Relaxed point defects in CuGe12Si16P3 (P1)

Each is one defect in a periodic cell, named by the atoms that it adds and removes. Nearby atoms may have rearranged, and its site needn't be the most stable one. Unless it was free, the lattice is the bulk crystal's, which may come from another functional.

One Cu vacancy (CuGe24P6Si32, charge +1), relaxed in r2SCAN:
63
Lattice="-3.3647 9.7083 0.0005 -5.6036 1.1777 10.145 7.8337 1.1761 10.1457" pbc="T T T"
Si -2.351 5.452 0.926
Ge -1.198 5.801 3.013
Si -3.526 8.945 3.401
Ge -1.246 8.197 3.469
Si -0.121 1.493 4.01
Ge -2.387 2.265 4.283
Si -2.343 4.626 4.777
Si -4.582 7.797 5.257
Si -0.084 8.537 5.567
Si -3.479 1.085 6.088
Si 3.237 1.099 6.072
Ge 0.942 1.792 6.152
Ge 0.953 4.165 6.667
Si -1.279 4.967 6.859
Ge -1.281 7.355 7.302
Si -3.534 8.204 7.366
Si 3.205 8.156 7.525
Ge -3.356 10.432 8.135
Ge -2.329 1.358 8.164
Ge 4.375 1.383 8.192
Ge -2.357 3.77 8.656
Ge 4.365 3.8 8.671
Ge 2.021 4.53 8.844
Ge -4.662 4.606 8.873
Ge 2.085 6.923 9.227
Ge -4.567 7.009 9.201
P -6.804 7.809 9.428
P -0.151 7.815 9.429
P -6.955 10.006 9.92
P -0.25 10.062 9.912
Cu 1.092 1.191 10.133
P -5.759 3.395 10.555
P 0.972 3.379 10.608
Si -1.154 4.26 10.675
Si 5.587 4.3 10.677
Si -1.251 6.61 11.087
Si 3.25 7.417 11.25
Si -3.465 7.436 11.308
Si 3.271 9.767 11.348
Si -3.414 9.73 11.69
Si -5.642 10.403 11.81
Si 1.047 10.447 11.773
Si -2.387 3.05 12.294
Si 4.341 3.087 12.29
Si -4.619 3.89 12.475
Si 2.115 3.879 12.552
Si -4.543 6.181 12.981
Si 2.171 6.191 12.975
Ge -0.088 6.976 13.159
Ge -0.124 9.371 13.619
Si -2.419 10.103 13.78
Si 1.012 2.671 14.332
Ge -1.261 3.442 14.433
Si -1.233 5.805 14.929
Ge -3.466 6.639 15.092
Ge 3.247 6.601 15.064
Si -3.454 8.995 15.567
Si 1.038 9.703 15.697
Ge 2.103 2.967 16.527
Ge 2.089 5.369 16.873
Si -0.158 6.144 17.003
Ge -0.134 8.521 17.471
Ge -2.286 11.519 18.638

One Cu vacancy (CuGe24P6Si32, charge -1), loosely relaxed in r2SCAN:
63
Lattice="-3.3647 9.7083 0.0005 -5.6036 1.1777 10.145 7.8337 1.1761 10.1457" pbc="T T T"
Ge -1.207 5.809 3.018
Ge -1.278 8.208 3.491
Si -3.584 8.905 3.534
Si -0.109 1.489 4.024
Ge -2.374 2.259 4.274
Si -2.347 4.623 4.78
Si -4.602 7.794 5.351
Si -0.091 8.531 5.576
Si 3.246 1.098 6.092
Ge 0.951 1.8 6.155
Ge 0.96 4.18 6.67
Si -1.276 4.976 6.856
Ge -1.288 7.36 7.321
Si -3.547 8.184 7.421
Si 3.187 8.24 7.514
Ge -2.355 1.358 8.141
Ge -3.358 10.441 8.144
Ge 4.495 1.342 8.163
Ge -2.369 3.775 8.643
Ge 4.364 3.774 8.643
Ge -4.693 4.591 8.842
Ge 2.043 4.599 8.827
Ge -4.597 7.002 9.227
Ge 2.124 7.001 9.254
P -6.85 7.805 9.437
P -0.132 7.819 9.446
P -6.992 10.024 9.909
P -0.177 10.062 9.922
Cu -2.233 10.879 10.138
P 0.989 3.392 10.547
P -5.764 3.397 10.559
Si -1.148 4.26 10.657
Si 5.564 4.285 10.668
Si -1.25 6.61 11.089
Si 5.449 6.619 11.092
Si -3.473 7.43 11.312
Si 3.234 7.454 11.328
Si 3.385 9.798 11.472
Si -3.416 9.734 11.69
Si -5.667 10.394 11.81
Si 1.123 10.39 11.817
Si -2.392 3.046 12.278
Si 4.346 3.042 12.283
Si 2.112 3.843 12.484
Si -4.623 3.88 12.472
Si 2.171 6.15 12.973
Si -4.552 6.178 12.975
Ge -0.084 6.973 13.167
Ge -0.151 9.378 13.626
Si -2.459 10.072 13.792
Si 1 2.671 14.194
Ge -1.269 3.427 14.412
Si -1.233 5.791 14.925
Ge -3.471 6.62 15.077
Ge 3.241 6.603 15.067
Si -3.468 8.97 15.598
Si 1.011 9.711 15.713
Si 4.306 2.286 16.198
Ge 2.016 2.952 16.364
Ge 2.078 5.347 16.819
Si -0.157 6.151 17.001
Ge -0.178 8.531 17.472
Ge -2.058 11.628 18.601

One Ge vacancy (Cu2Ge23P6Si32, charge -2), loosely relaxed in r2SCAN:
63
Lattice="-3.3647 9.7083 0.0005 -5.6036 1.1777 10.145 7.8337 1.1761 10.1457" pbc="T T T"
Ge -1.212 5.788 3.018
Ge -1.304 8.192 3.49
Si -3.599 8.903 3.673
Si -0.078 1.496 4.113
Ge -2.359 2.25 4.272
Si -2.34 4.617 4.797
Ge 2.111 5.418 4.929
Si -4.57 7.806 5.501
Si -0.147 8.545 5.579
Si -3.376 1.102 6.128
Si 3.09 1.127 6.053
Ge 0.738 1.666 6.419
Ge 0.926 4.144 6.654
Si -1.291 5.02 6.884
Ge -1.419 7.432 7.324
Si 3.184 8.198 7.433
Si -3.616 8.546 7.568
Ge -1.778 1.15 8.083
Ge 4.404 1.391 8.054
Ge -2.337 3.671 8.596
Ge 4.356 3.797 8.618
Ge -4.631 4.601 8.84
Ge 2.037 4.643 8.778
Ge -4.581 7.022 9.181
Ge 2.119 7.044 9.235
P -0.153 7.824 9.42
P -6.852 7.809 9.462
P -6.84 10.073 9.847
P -0.166 10.065 9.867
Cu -8.932 10.872 10.123
Cu 1.186 1.215 10.278
P -5.733 3.393 10.538
P 0.965 3.445 10.492
Si -1.186 4.285 10.613
Si 5.569 4.255 10.641
Si -1.262 6.62 11.088
Si 5.458 6.594 11.082
Si -3.501 7.389 11.298
Si 3.239 7.431 11.328
Si -3.474 9.696 11.671
Si 3.31 9.742 11.704
Si -5.701 10.399 11.816
Si 1.062 10.415 11.835
Si -2.371 3.054 12.273
Si 4.344 3.058 12.281
Si -4.611 3.839 12.497
Si 2.101 3.853 12.46
Si -4.559 6.143 12.97
Si 2.162 6.164 12.979
Ge -0.092 6.982 13.16
Ge -0.16 9.377 13.651
Si -2.464 10.071 13.765
Si 1.007 2.67 14.183
Ge -1.285 3.431 14.435
Si -1.239 5.802 14.918
Ge 3.255 6.63 15.086
Si -3.522 8.952 15.546
Si 1.035 9.724 15.719
Ge 2.146 2.99 16.274
Ge 2.101 5.36 16.831
Si -0.141 6.164 16.982
Ge -0.152 8.547 17.479
Ge -2.206 11.648 18.244

One Ge vacancy (Cu2Ge23P6Si32, charge -4), loosely relaxed in r2SCAN:
63
Lattice="-3.3647 9.7083 0.0005 -5.6036 1.1777 10.145 7.8337 1.1761 10.1457" pbc="T T T"
Si -2.36 5.453 0.936
Si 0.967 2.697 2.34
Ge -1.239 5.783 3.059
Ge -1.296 8.201 3.503
Si -3.605 8.904 3.675
Si -0.167 1.518 4.046
Ge -2.447 2.296 4.3
Si -2.496 4.668 4.826
Si -4.669 7.779 5.433
Si -0.09 8.518 5.579
Si 3.227 1.095 6.061
Ge 0.939 1.82 6.144
Ge 0.971 4.202 6.691
Si -1.297 4.991 6.85
Ge -1.314 7.379 7.331
Si -3.595 8.199 7.479
Ge 4.421 1.398 8.143
Ge -2.385 1.456 8.115
Ge -3.398 10.477 8.13
Ge 4.603 3.87 8.384
Ge -2.482 3.873 8.634
Ge -4.941 4.587 8.588
Ge 2.17 4.583 8.807
Ge 2.14 7.015 9.232
Ge -4.649 6.97 9.256
P -0.151 7.818 9.447
P -6.874 7.883 9.448
P -0.188 10.076 9.909
P -6.898 10.128 9.964
Cu 1.102 1.197 10.135
P 0.987 3.438 10.522
P -5.748 3.456 10.544
Si -1.191 4.274 10.635
Si 5.549 4.275 10.601
Si -1.271 6.61 11.098
Si -3.497 7.408 11.317
Si 3.24 7.414 11.343
Si -3.424 9.722 11.701
Si 3.3 9.732 11.7
Si 1.056 10.421 11.848
Si -5.652 10.447 11.864
Si -2.397 3.076 12.308
Si 4.321 3.086 12.264
Si 2.079 3.858 12.478
Si -4.531 6.166 13.034
Si 2.168 6.161 13.011
Ge -0.1 6.944 13.17
Ge -0.155 9.356 13.664
Si -2.461 10.032 13.796
Si 0.98 2.635 14.166
Ge -1.262 3.456 14.408
Si -0.995 5.758 15.083
Ge -3.34 6.553 15.111
Ge 2.982 6.532 15.274
Si -3.459 8.912 15.597
Si 0.94 9.749 15.789
Si 4.163 2.361 16.218
Ge 1.889 3.277 16.28
Si 0.965 5.677 16.796
Ge -0.049 8.269 17.516
Si -2.309 9.327 17.601
Ge -2.192 11.631 18.212
Cu 2.213 2.385 20.274

One Ge vacancy (Cu2Ge23P6Si32, charge -1, atomic moments summing to 0.5 μB), loosely relaxed in r2SCAN:
63
Lattice="-3.3647 9.7083 0.0005 -5.6036 1.1777 10.145 7.8337 1.1761 10.1457" pbc="T T T"
Ge -1.21 5.787 3.019
Ge -1.304 8.185 3.495
Si -3.592 8.912 3.658
Si -0.071 1.501 4.112
Ge -2.349 2.255 4.276
Si -2.342 4.623 4.795
Ge 2.114 5.414 4.932
Si -4.591 7.831 5.483
Si -0.141 8.553 5.573
Si 3.115 1.135 6.042
Si -3.398 1.083 6.098
Ge 0.768 1.662 6.403
Ge 0.925 4.155 6.67
Si -1.298 5.036 6.877
Ge -1.423 7.477 7.337
Si 3.175 8.196 7.431
Si -3.669 8.575 7.563
Ge -1.894 1.083 8.098
Ge 4.405 1.394 8.053
Ge -2.287 3.655 8.595
Ge 4.362 3.794 8.622
Ge -4.608 4.574 8.822
Ge 2.047 4.638 8.788
Ge -4.581 7.031 9.198
Ge 2.114 7.038 9.231
P -0.152 7.832 9.418
P -6.864 7.796 9.461
P -6.867 10.034 9.88
P -0.162 10.072 9.865
Cu -5.572 1.178 10.107
Cu 1.198 1.22 10.286
P -5.72 3.399 10.542
P 0.991 3.448 10.516
Si -1.16 4.27 10.626
Si 5.578 4.257 10.639
Si -1.264 6.617 11.074
Si 5.454 6.591 11.09
Si -3.498 7.393 11.308
Si 3.237 7.433 11.319
Si -3.472 9.699 11.664
Si 3.315 9.745 11.692
Si -5.694 10.39 11.832
Si 1.069 10.423 11.826
Si -2.365 3.05 12.275
Si 4.358 3.063 12.288
Si -4.602 3.844 12.5
Si 2.124 3.867 12.479
Si -4.558 6.142 12.976
Si 2.162 6.185 12.99
Ge -0.101 6.972 13.153
Ge -0.17 9.367 13.622
Si -2.466 10.074 13.756
Si 1.014 2.673 14.184
Ge -1.27 3.437 14.427
Si -1.237 5.802 14.923
Ge 3.259 6.639 15.104
Si -3.52 8.947 15.542
Si 1.007 9.707 15.698
Ge 2.137 2.987 16.284
Ge 2.096 5.356 16.83
Si -0.142 6.164 16.989
Ge -0.167 8.544 17.473
Ge -2.217 11.642 18.247

One Ge vacancy (Cu2Ge23P6Si32, charge -3, atomic moments summing to 0.5 μB), loosely relaxed in r2SCAN:
63
Lattice="-3.3647 9.7083 0.0005 -5.6036 1.1777 10.145 7.8337 1.1761 10.1457" pbc="T T T"
Si -2.355 5.454 0.947
Ge -1.244 5.787 3.075
Ge -1.291 8.203 3.507
Si -3.603 8.908 3.667
Si -0.161 1.519 4.045
Ge -2.448 2.296 4.297
Si -2.515 4.662 4.844
Si -4.677 7.8 5.432
Si -0.084 8.514 5.583
Si 3.226 1.089 6.066
Ge 0.936 1.815 6.145
Ge 0.965 4.197 6.682
Si -1.301 4.997 6.858
Ge -1.316 7.385 7.337
Si -3.597 8.203 7.476
Ge 4.424 1.368 8.148
Ge -2.387 1.454 8.119
Ge -3.397 10.479 8.132
Ge 4.615 3.839 8.413
Ge -2.504 3.865 8.623
Ge -4.966 4.607 8.617
Ge 2.173 4.587 8.786
Ge 2.154 7.012 9.236
Ge -4.647 6.985 9.261
P -0.141 7.809 9.448
P -6.865 7.881 9.459
P -0.191 10.064 9.915
P -6.903 10.126 9.961
Cu 1.104 1.197 10.135
P 0.992 3.438 10.51
P -5.749 3.455 10.556
Si -1.186 4.275 10.624
Si 5.554 4.278 10.617
Si -1.272 6.61 11.091
Si -3.503 7.405 11.327
Si 3.247 7.42 11.343
Si -3.423 9.72 11.696
Si 3.301 9.737 11.695
Si 1.058 10.418 11.848
Si -5.649 10.44 11.861
Si -2.39 3.074 12.299
Si 4.316 3.083 12.264
Si -4.63 3.877 12.487
Si 2.076 3.862 12.47
Si -4.534 6.162 13.047
Si 2.165 6.164 13.001
Ge -0.093 6.957 13.155
Ge -0.155 9.361 13.661
Si -2.458 10.031 13.792
Si 0.972 2.637 14.152
Ge -1.267 3.446 14.406
Si -0.97 5.751 15.053
Ge -3.321 6.552 15.124
Ge 2.955 6.561 15.26
Si -3.451 8.91 15.594
Si 0.93 9.776 15.784
Si 4.156 2.39 16.227
Ge 1.854 3.269 16.279
Si 0.952 5.67 16.786
Ge -0.023 8.271 17.501
Si -2.3 9.306 17.596
Ge -2.179 11.612 18.222
Cu 2.217 2.392 20.274

One Si vacancy (Cu2Ge24P6Si31, charge -2), loosely relaxed in r2SCAN:
63
Lattice="-3.3647 9.7083 0.0005 -5.6036 1.1777 10.145 7.8337 1.1761 10.1457" pbc="T T T"
Cu -3.344 9.697 0.026
Si -2.343 5.454 0.987
Ge -1.174 5.814 3.061
Ge -1.272 8.217 3.549
Si -3.576 8.934 3.712
Si -0.077 1.537 4.074
Ge -2.36 2.296 4.322
Si -2.318 4.66 4.843
Ge 2.138 5.41 4.975
Ge -4.51 5.62 5.094
Si -4.452 8.071 5.709
Si -0.146 8.455 5.677
Si -3.509 1.137 6.104
Si 3.205 1.054 6.066
Ge 0.928 1.755 6.246
Ge 0.958 4.157 6.718
Si -1.238 5.044 6.894
Ge -1.575 7.449 7.458
Si 3.204 8.196 7.491
Ge -3.474 9.707 7.792
Ge -2.224 1.324 8.147
Ge 4.421 1.388 8.117
Ge -2.327 3.766 8.635
Ge 4.393 3.798 8.671
Ge 2.08 4.644 8.838
Ge -4.619 4.696 8.908
Ge -4.391 7.189 9.013
Ge 2.161 7.046 9.316
P -6.796 7.793 9.501
P -0.093 7.813 9.461
P -0.131 10.037 9.925
P -6.885 10.054 9.936
Cu -2.215 10.837 10.186
P 1 3.409 10.518
P -5.709 3.398 10.55
Si -1.136 4.284 10.662
Si 5.603 4.277 10.694
Si -1.214 6.636 11.129
Si -3.47 7.38 11.278
Si 3.269 7.421 11.406
Si -3.431 9.675 11.71
Si 3.317 9.736 11.746
Si -5.651 10.405 11.866
Si 1.081 10.423 11.889
Si -2.36 3.064 12.305
Si 4.368 3.072 12.325
Si -4.596 3.887 12.494
Si 2.129 3.864 12.518
Si -4.515 6.181 12.99
Si 2.21 6.201 13.102
Ge -0.058 6.963 13.219
Ge -0.134 9.363 13.698
Si -2.441 10.062 13.815
Si 1 2.668 14.2
Ge -1.262 3.436 14.454
Si -1.215 5.801 14.977
Si -3.499 8.946 15.602
Si 1.072 9.743 15.777
Ge 2.068 3.059 16.299
Ge 2.135 5.425 16.897
Si -0.12 6.189 17.039
Ge -0.129 8.573 17.544
Ge -2.197 11.658 18.284

One Si vacancy (Cu2Ge24P6Si31, charge -4), loosely relaxed in r2SCAN:
63
Lattice="-3.3647 9.7083 0.0005 -5.6036 1.1777 10.145 7.8337 1.1761 10.1457" pbc="T T T"
Si -2.328 5.436 0.935
Ge -1.198 5.774 3.048
Ge -1.259 8.19 3.5
Si -3.567 8.893 3.665
Si -0.125 1.502 4.043
Ge -2.403 2.271 4.299
Si -2.44 4.646 4.807
Si -4.627 7.765 5.419
Si -0.056 8.512 5.576
Si 3.26 1.088 6.06
Ge 0.971 1.805 6.143
Ge 1.002 4.187 6.686
Si -1.262 4.979 6.844
Ge -1.282 7.368 7.324
Si -3.564 8.178 7.472
Ge -2.349 1.441 8.117
Ge 4.44 1.391 8.149
Ge -3.365 10.456 8.123
Ge 4.58 3.855 8.415
Ge -2.432 3.858 8.638
Ge -4.873 4.566 8.622
Ge 2.176 4.57 8.814
Ge 2.168 7.005 9.22
Ge -4.615 6.958 9.256
P -0.117 7.801 9.434
P -6.84 7.877 9.457
P -0.156 10.056 9.907
P -6.867 10.122 9.964
Cu -5.592 1.195 10.123
Cu -2.23 10.881 10.126
P 1.014 3.413 10.526
P -5.711 3.44 10.555
Si -1.148 4.258 10.64
Si 5.581 4.259 10.605
Si -1.237 6.599 11.079
Si -3.463 7.395 11.312
Si 3.274 7.402 11.325
Si -3.392 9.704 11.691
Si 3.331 9.718 11.694
Si 1.09 10.412 11.844
Si -5.617 10.432 11.86
Si -2.362 3.057 12.304
Si 4.358 3.077 12.268
Si 2.112 3.845 12.476
Si -4.599 3.859 12.49
Si -4.502 6.153 13.023
Si 2.205 6.152 12.992
Ge -0.067 6.934 13.145
Ge -0.125 9.342 13.654
Si -2.433 10.016 13.783
Si 1.011 2.615 14.157
Ge -1.232 3.442 14.401
Si -1.006 5.755 15.031
Ge -3.328 6.552 15.1
Ge 3.069 6.533 15.224
Si -3.428 8.91 15.592
Si 0.978 9.721 15.779
Si 4.219 2.324 16.212
Ge 1.952 3.2 16.264
Ge 1.019 5.655 16.769
Ge -0.029 8.286 17.532
Si -2.285 9.325 17.598
Ge -2.173 11.621 18.213

One P vacancy (Cu2Ge24P5Si32, charge +1), loosely relaxed in r2SCAN:
63
Lattice="-3.3647 9.7083 0.0005 -5.6036 1.1777 10.145 7.8337 1.1761 10.1457" pbc="T T T"
Si 1.006 2.749 2.414
Ge -1.243 5.838 2.978
Ge -1.262 8.236 3.437
Si -3.541 8.936 3.621
Si -0.091 1.506 4.165
Ge -2.364 2.271 4.353
Si -2.335 4.651 4.779
Si -4.629 7.78 5.369
Si -0.094 8.557 5.532
Si 3.252 1.093 6.136
Si -3.461 1.084 6.154
Ge 0.937 1.815 6.379
Ge 0.958 4.228 6.717
Si -1.286 5.023 6.863
Ge -1.295 7.41 7.315
Si -3.611 8.136 7.488
Ge 4.541 1.365 8.19
Ge -3.74 10.365 8.33
Ge -2.768 1.402 8.486
Ge -2.352 3.816 8.638
Ge 4.408 3.767 8.676
Ge 2.084 4.616 8.847
Ge -4.67 4.568 8.852
Ge -4.757 6.929 9.21
Ge 2.135 7.022 9.219
P -6.955 7.806 9.401
P -0.134 7.83 9.433
P -0.145 10.058 9.92
Cu 1.133 1.217 10.136
Cu -8.113 10.672 10.082
P -5.652 3.31 10.6
P 0.971 3.459 10.579
Si 5.634 4.203 10.696
Si -1.186 4.323 10.67
Si 5.511 6.533 11.018
Si -1.287 6.666 11.085
Si -3.564 7.427 11.233
Si 3.314 7.412 11.283
Si -3.77 9.757 11.467
Si 3.542 9.752 11.544
Si -6.07 10.582 11.579
Si 1.224 10.408 11.787
Si 4.401 3.032 12.325
Si -2.394 3.107 12.317
Si 2.156 3.885 12.511
Si -4.595 6.228 12.987
Si 2.181 6.198 12.958
Ge -0.089 6.98 13.153
Si -2.469 10.132 13.548
Ge -0.106 9.381 13.574
Si 0.985 2.674 14.193
Ge -1.291 3.445 14.444
Si -1.229 5.791 14.914
Ge -3.463 6.62 15.063
Ge 3.246 6.598 15.08
Si -3.466 8.992 15.46
Si 0.986 9.703 15.727
Ge 2.098 2.951 16.32
Ge 2.087 5.317 16.83
Si -0.152 6.094 16.976
Ge -0.136 8.428 17.464
Si -2.362 9.333 17.547
Ge -2.024 11.545 18.404

One P vacancy (Cu2Ge24P5Si32, charge -1), loosely relaxed in r2SCAN:
63
Lattice="-3.3647 9.7083 0.0005 -5.6036 1.1777 10.145 7.8337 1.1761 10.1457" pbc="T T T"
Si -2.347 5.42 0.941
Ge -1.191 5.826 3.006
Ge -1.243 8.229 3.482
Si -3.549 8.898 3.627
Si -0.089 1.52 4.02
Ge -2.351 2.279 4.261
Si -2.335 4.643 4.764
Ge 2.129 5.392 5.013
Si -4.584 7.78 5.419
Si -0.074 8.551 5.57
Si 3.263 1.126 6.036
Ge 1.002 1.881 6.134
Si -1.256 4.997 6.83
Ge 1.003 4.194 6.917
Ge -1.257 7.382 7.339
Si 3.127 8.047 7.514
Si -3.505 8.222 7.506
Ge -2.325 1.456 8.121
Ge 4.431 1.486 8.117
Ge -3.333 10.545 8.123
Ge -2.415 3.874 8.608
Ge 4.127 3.895 8.69
Ge -4.705 4.632 8.814
Ge 2.05 6.653 9.302
Ge -4.609 7.038 9.273
P -6.859 7.844 9.439
P -0.114 7.835 9.458
Ge 1.358 4.045 9.63
P -6.882 10.096 9.899
P -0.117 10.091 9.903
Cu -5.583 1.195 10.103
Cu 1.207 1.389 10.132
P -5.713 3.411 10.531
Si -1.07 4.365 10.51
Si 5.588 4.26 10.589
Si -1.292 6.66 11.071
Si 3.248 7.361 11.3
Si -3.473 7.519 11.342
Si 3.342 9.687 11.65
Si -3.39 9.85 11.664
Si 1.134 10.414 11.831
Si -5.641 10.496 11.82
Si -2.3 3.158 12.189
Si 2.136 3.748 12.229
Si 4.408 3.061 12.26
Si -4.564 3.907 12.447
Si 2.163 6.06 12.922
Si -4.541 6.203 13.022
Ge -0.081 6.953 13.143
Ge -0.116 9.359 13.618
Si -2.409 10.094 13.778
Si 1.047 2.7 14.091
Ge -1.224 3.453 14.369
Si -1.218 5.804 14.933
Ge 3.228 6.561 15.067
Si -3.47 8.927 15.55
Si 1.029 9.706 15.719
Si 4.353 2.285 16.184
Ge 2.061 2.955 16.278
Ge 2.041 5.339 16.834
Si -0.196 6.12 17.044
Ge -0.171 8.52 17.461
Ge -2.253 11.54 18.283

One P vacancy (Cu2Ge24P5Si32, charge -3), loosely relaxed in r2SCAN:
63
Lattice="-3.3647 9.7083 0.0005 -5.6036 1.1777 10.145 7.8337 1.1761 10.1457" pbc="T T T"
Si -2.103 5.502 0.458
Ge -1.224 5.795 2.808
Ge -1.271 8.181 3.436
Si -3.574 8.87 3.656
Si -0.121 1.485 4.008
Ge -2.385 2.258 4.288
Si -2.333 4.656 4.702
Si -4.618 7.775 5.491
Si -0.157 8.511 5.553
Si 3.206 1.085 6.035
Si -3.484 1.065 6.125
Ge 0.924 1.806 6.142
Ge 0.956 4.196 6.675
Si -1.277 5.033 6.812
Ge -1.379 7.406 7.353
Si 3.188 8.119 7.434
Si -3.712 8.136 7.63
Ge 4.406 1.343 8.113
Ge -3.386 10.451 8.134
Ge -2.36 1.46 8.226
Ge 4.382 3.743 8.616
Ge -2.364 3.869 8.61
Ge 2.061 4.614 8.826
Ge -4.658 4.77 8.857
Ge 2.105 7.036 9.249
Ge -5.091 7.148 9.484
P -0.158 7.824 9.453
P -0.182 10.06 9.937
P -6.748 9.958 9.955
Cu 1.116 1.175 10.137
Cu -8.855 10.848 10.122
P -5.705 3.376 10.481
P 0.991 3.407 10.536
Si 5.607 4.292 10.619
Si -1.148 4.303 10.651
Si -1.262 6.643 11.112
Si 3.425 7.385 11.227
Si -3.488 7.435 11.3
Si -3.404 9.737 11.737
Si 3.351 9.686 11.678
Si -5.631 10.488 11.811
Si 1.117 10.393 11.858
Si -2.365 3.092 12.303
Si 4.373 3.06 12.267
Si -4.624 3.871 12.44
Si 2.129 3.865 12.473
Si 2.259 6.187 12.92
Si -4.551 6.173 12.963
Ge -0.027 6.994 13.153
Ge -0.117 9.379 13.739
Si -2.435 10.064 13.818
Si 1.021 2.672 14.195
Ge -1.248 3.458 14.42
Si -1.206 5.803 14.906
Ge -3.474 6.599 15.058
Ge 3.248 6.609 15.071
Si -3.522 8.946 15.571
Si 0.976 9.626 15.905
Ge 2.086 3.008 16.313
Ge 2.08 5.381 16.858
Si -0.181 6.169 16.974
Ge -0.18 8.419 17.823
Ge -2.211 11.571 18.285

One P vacancy (Cu2Ge24P5Si32, charge -2, atomic moments summing to 0.6 μB), loosely relaxed in r2SCAN:
63
Lattice="-3.3647 9.7083 0.0005 -5.6036 1.1777 10.145 7.8337 1.1761 10.1457" pbc="T T T"
Si -2.112 5.497 0.455
Ge -1.233 5.806 2.806
Ge -1.263 8.182 3.451
Si -3.56 8.887 3.654
Si -0.117 1.495 4.032
Ge -2.386 2.255 4.29
Si -2.334 4.649 4.698
Si -4.627 7.765 5.47
Si -0.149 8.51 5.563
Si 3.216 1.083 6.041
Si -3.485 1.07 6.124
Ge 0.941 1.804 6.158
Ge 0.956 4.19 6.677
Si -1.276 5.026 6.807
Ge -1.376 7.397 7.359
Si 3.191 8.108 7.417
Si -3.712 8.138 7.607
Ge 4.404 1.339 8.124
Ge -3.389 10.445 8.146
Ge -2.355 1.465 8.212
Ge 4.368 3.736 8.608
Ge -2.381 3.883 8.613
Ge 2.053 4.605 8.827
Ge -4.694 4.763 8.871
Ge 2.105 7.026 9.237
Ge -5.137 7.194 9.477
P -0.148 7.821 9.451
P -6.718 9.934 9.945
P -0.177 10.051 9.95
Cu 1.126 1.187 10.135
Cu -8.83 10.836 10.107
P -5.702 3.361 10.522
P 0.982 3.41 10.556
Si -1.15 4.314 10.643
Si 5.601 4.275 10.603
Si -1.271 6.651 11.099
Si 3.424 7.387 11.21
Si -3.499 7.446 11.284
Si -3.402 9.738 11.739
Si 3.354 9.689 11.682
Si -5.622 10.485 11.826
Si 1.124 10.404 11.861
Si -2.359 3.097 12.292
Si 4.377 3.068 12.269
Si -4.608 3.873 12.463
Si 2.135 3.878 12.479
Si 2.245 6.201 12.914
Si -4.566 6.181 12.952
Ge -0.043 6.997 13.144
Ge -0.106 9.373 13.746
Si -2.415 10.084 13.805
Si 1.022 2.69 14.208
Ge -1.251 3.454 14.421
Si -1.208 5.801 14.904
Ge -3.476 6.59 15.042
Ge 3.247 6.6 15.059
Si -3.52 8.935 15.548
Si 0.979 9.631 15.913
Ge 2.086 3.004 16.333
Ge 2.08 5.38 16.857
Si -0.18 6.161 16.978
Ge -0.173 8.414 17.833
Ge -2.221 11.547 18.293

One interstitial Cu atom (Cu3Ge24P6Si32, charge +1), loosely relaxed in r2SCAN:
65
Lattice="-3.3647 9.7083 0.0005 -5.6036 1.1777 10.145 7.8337 1.1761 10.1457" pbc="T T T"
Cu 1.075 0.282 2.129
Ge -1.211 5.77 3.008
Ge -1.286 8.141 3.54
Si -3.641 8.816 3.756
Si -0.133 1.473 4.037
Ge -2.393 2.253 4.255
Si -2.346 4.609 4.778
Si -4.639 7.712 5.522
Si -0.085 8.536 5.584
Si 3.219 1.107 6.044
Ge 0.96 1.839 6.126
Ge 0.968 4.201 6.683
Si -1.264 4.995 6.841
Ge -1.274 7.369 7.34
Si -3.522 8.205 7.505
Si 3.17 8.18 7.486
Ge -2.292 1.406 8.08
Ge 4.392 1.391 8.123
Ge -3.316 10.485 8.113
Ge -2.356 3.804 8.615
Ge 4.347 3.795 8.625
Ge 2.035 4.601 8.844
Ge -4.659 4.65 8.792
Ge -4.581 7.035 9.277
Ge 2.109 7.008 9.264
P -6.844 7.811 9.42
P -0.136 7.824 9.454
P -6.857 10.051 9.858
P -0.177 10.071 9.913
Cu -5.581 1.2 10.125
Cu 1.131 1.176 10.13
P -5.728 3.466 10.496
P 0.988 3.389 10.552
Si -1.143 4.26 10.632
Si 5.563 4.282 10.626
Si -1.249 6.601 11.093
Si 5.472 6.62 11.071
Si 3.259 7.432 11.321
Si -3.464 7.41 11.353
Si -3.373 9.714 11.706
Si 3.33 9.734 11.743
Si -5.616 10.381 11.8
Si 1.085 10.424 11.831
Si -2.369 3.057 12.269
Si 4.349 3.069 12.265
Si -4.623 3.901 12.456
Si 2.119 3.876 12.478
Si -4.548 6.179 13.017
Si 2.174 6.174 12.972
Ge -0.08 6.978 13.156
Ge -0.141 9.368 13.63
Si -2.431 10.08 13.802
Si 1.008 2.679 14.189
Ge -1.26 3.436 14.41
Si -1.225 5.799 14.911
Ge -3.457 6.619 15.096
Ge 3.243 6.576 15.072
Si -3.47 8.964 15.571
Si 0.999 9.694 15.726
Si 4.327 2.268 16.188
Ge 2.059 2.981 16.315
Ge 2.073 5.353 16.816
Si -0.161 6.153 16.985
Ge -0.187 8.529 17.468
Ge -2.243 11.622 18.3
